Relaxed surfaces of BaLaCuTe3 (Cmcm)

Miller indices refer to the conventional cell with roughly a = 4.6 Å, b = 14.9 Å, c = 11.9 Å. A slab's termination, or an adsorbate's site, needn't be the most stable one. Unless it was free, the lattice is the bulk crystal's, which may come from another functional.

A (001) slab (4 Ba, 4 Cu, 4 La and 12 Te atoms), relaxed in r2SCAN with the first 10 atoms held:
24
Lattice="4.5506 0 0 0 14.9569 0 0 0 27.7544" pbc="T T F"
Te 2.275 2.091 11.766
Te 0 9.57 11.766
Cu 2.275 0.488 13.877
Ba 0 3.769 13.877
Te 2.275 6.43 13.877
Cu 0 7.966 13.877
Ba 2.275 11.248 13.877
Te 0 13.909 13.877
Te 2.275 2.091 15.988
Te 0 9.57 15.988
Te 2.275 8.447 7.729
Cu 0 7.334 8.433
Ba 0 10.842 8.626
Te 2.275 13.234 9.618
Te 0 5.319 10.016
La 2.275 7.304 10.768
La 0 0.044 10.997
La 2.275 7.522 16.757
La 0 14.783 16.986
Te 2.275 12.798 17.738
Te 0 5.756 18.136
Ba 2.275 3.364 19.128
Cu 2.275 14.812 19.321
Te 0 0.968 20.025
